Relaxed point defects in Mg10Zn10Si18Ge2N39As (P1)

Each is one defect in a periodic cell, named by the atoms that it adds and removes. Nearby atoms may have rearranged, and its site needn't be the most stable one. Unless it was free, the lattice is the bulk crystal's, which may come from another functional.

One Zn vacancy (As2Ge4Mg20N78Si36Zn19), relaxed in r2SCAN:
159
Lattice="-0.005 12.8179 0.0082 0.4626 6.3922 -11.4009 -11.764 -19.2305 -0.0053" pbc="T T T"
N -0.208 8.673 -11.392
Si -5.591 -0.76 -11.129
Zn -5.675 2.403 -11.082
Si -5.668 5.605 -11.089
Zn -5.637 8.773 -11.099
N -7.63 -3.932 -11.045
N -7.668 2.498 -11.032
N -7.301 -0.889 -10.885
N -7.391 5.461 -10.827
N -2.423 3.843 -10.708
N -2.443 10.259 -10.718
N -2.598 1.001 -10.258
Zn -1.49 5.638 -10.301
N -2.615 7.398 -10.291
Zn -1.49 12.036 -10.302
Si -1.534 15.224 -10.27
Si -1.567 8.829 -10.239
Mg -8.166 -5.623 -9.959
Ge -7.824 -2.422 -10.016
Mg -8.11 0.796 -9.958
Ge -8.116 3.936 -9.916
N -10.256 -5.776 -9.833
As -10.057 -2.459 -9.807
N -10.258 0.804 -9.751
N -4.826 -0.604 -9.556
N -4.853 5.798 -9.547
Mg -3.878 3.998 -9.195
Mg -3.859 10.403 -9.176
Si -3.925 0.81 -9.111
N -4.982 2.209 -9.128
Si -3.933 7.211 -9.123
N -4.977 8.617 -9.135
As -10.174 -10.167 -8.852
Ge -10.53 -7.379 -8.894
Zn -10.702 -4.303 -8.589
Ge -10.647 -0.639 -8.646
N -1.109 9.006 -8.602
N -0.941 15.417 -8.62
N -0.625 11.864 -8.46
N -0.687 5.519 -8.398
N -7.097 -2.547 -8.322
N -7.134 3.861 -8.304
N -7.372 -5.404 -7.972
Si -6.259 -4.019 -7.958
Zn -6.188 -0.765 -8.005
N -7.361 0.995 -7.957
Zn -6.223 5.64 -8.024
Si -6.268 2.408 -7.95
Si -1.203 10.425 -7.654
Si -1.171 4.018 -7.63
Mg -1.325 7.278 -7.606
Mg -1.285 13.62 -7.63
N -3.323 0.634 -7.469
N -3.352 7.032 -7.474
N -2.892 4.175 -7.301
N -2.913 10.619 -7.271
N -9.622 -7.066 -7.226
N -9.646 -0.569 -7.102
Mg -8.69 -2.435 -6.95
N -9.758 -10.586 -6.888
Mg -8.564 -8.776 -6.827
Si -8.707 -5.634 -6.826
N -9.794 -4.255 -6.794
Si -8.667 0.811 -6.791
Si -3.552 -0.786 -6.481
Zn -3.601 2.414 -6.481
Si -3.551 5.605 -6.5
Zn -3.607 8.832 -6.485
N -5.63 -3.819 -6.341
N -5.634 2.586 -6.328
N -5.265 -0.975 -6.18
N -5.26 5.413 -6.188
N -0.259 3.834 -6.129
N -0.288 10.251 -6.144
Zn -11.059 -7.193 -5.792
Zn -11.074 -13.611 -5.684
Si -11.139 -10.391 -5.734
Si -11.117 -4.011 -5.679
N -0.414 7.419 -5.695
N -0.428 13.819 -5.681
Mg -5.979 -5.618 -5.393
Si -5.914 -2.396 -5.378
Mg -5.978 0.8 -5.359
Si -5.885 4.008 -5.355
N -8.037 -5.789 -5.216
N -8.049 0.65 -5.181
N -7.647 -2.21 -5.072
N -7.605 -8.625 -5.007
N -2.69 -0.587 -4.962
N -2.684 5.815 -4.986
Si -1.766 0.829 -4.562
N -2.815 2.231 -4.576
Mg -1.708 4.012 -4.625
Si -1.764 7.227 -4.566
N -2.811 8.638 -4.568
Mg -1.709 10.431 -4.619
Zn -8.359 -10.399 -4.211
N -10.427 -10.201 -4.152
Si -8.295 -7.192 -4.225
Zn -8.378 -3.997 -4.247
Si -8.31 -0.801 -4.23
N -10.437 -3.801 -4.079
N -10.03 -7.373 -3.977
N -10.03 -13.8 -3.925
N -5.063 -2.57 -3.852
N -5.038 3.84 -3.833
Zn -4.098 -0.789 -3.475
Zn -4.084 5.633 -3.473
N -5.192 -5.41 -3.447
Si -4.143 -3.992 -3.445
N -5.185 0.997 -3.418
Si -4.126 2.414 -3.424
Si -10.643 -8.787 -3.168
Si -10.671 -15.211 -3.103
Mg -10.78 -12 -3.137
Mg -10.791 -5.608 -3.123
N -1.099 0.668 -2.95
N -1.088 7.033 -2.963
N -0.639 4.205 -2.758
N -7.468 -6.998 -2.699
N -7.47 -0.61 -2.708
N -0.616 10.635 -2.713
Mg -6.502 -8.812 -2.364
N -7.611 -4.206 -2.353
N -7.59 -10.626 -2.35
Si -6.525 -5.589 -2.302
Mg -6.503 -2.413 -2.345
Si -6.531 0.798 -2.291
Si -1.375 -0.727 -1.972
Si -1.349 5.626 -1.969
Zn -1.492 8.766 -1.992
Zn -1.428 2.434 -1.942
N -3.477 -3.785 -1.838
N -3.453 2.613 -1.82
N -9.778 -8.989 -1.663
N -3.075 -0.982 -1.694
N -3.063 5.433 -1.692
N -9.824 -2.579 -1.563
Zn -8.859 -13.585 -1.192
N -10.024 -11.794 -1.172
Si -8.893 -10.427 -1.193
Zn -8.877 -7.188 -1.201
Si -8.897 -4.022 -1.175
N -10.03 -5.401 -1.138
Mg -3.804 0.802 -0.856
Mg -3.766 -5.59 -0.849
Si -3.723 -2.377 -0.84
Si -3.717 4.033 -0.847
N -5.805 -5.745 -0.71
N -5.848 0.613 -0.691
Mg -11.562 -8.843 -0.593
N -5.43 -8.595 -0.539
N -5.443 -2.2 -0.51
N -0.58 -0.504 -0.43
N -0.537 5.828 -0.432
Mg -11.38 -15.195 -0.237
N -0.755 8.587 -0.091
Si -11.385 -18.351 -0.023
Si -11.38 -11.978 -0.033
